Relaxed structures from a DFT study of these cases:
- GeO2 (I41/amd)
- anatase GeO2; stress-free

They can include metastable forms, forms that only their symmetry keeps from distorting, and reference structures, such as a clean host or a free molecule. Many lattices were held, and may come from another functional. Learned potentials proposed many of the starting structures, and made any amorphous part.

A crystal, started in the anatase structure (GeO2), relaxed in PBEsol with the lattice free:
{"group": "I4_1/amd", "origin": 2, "cell": {"a": 3.723, "c": 9.089}, "sites": [["Ge", "4b", 0, 0.25, 0.375], ["O", "8e", 0, 0.25, 0.1687]]}

A crystal, started in the anatase structure (GeO2), relaxed in r2SCAN+rVV10 with the lattice free:
{"group": "I4_1/amd", "origin": 2, "cell": {"a": 3.705, "c": 9.021}, "sites": [["Ge", "4b", 0, 0.25, 0.375], ["O", "8e", 0, 0.25, 0.1674]]}

A crystal, started in the anatase structure (GeO2), relaxed in LDA with the lattice free:
{"group": "I4_1/amd", "origin": 2, "cell": {"a": 3.686, "c": 9.035}, "sites": [["Ge", "4b", 0, 0.25, 0.375], ["O", "8e", 0, 0.25, 0.1685]]}
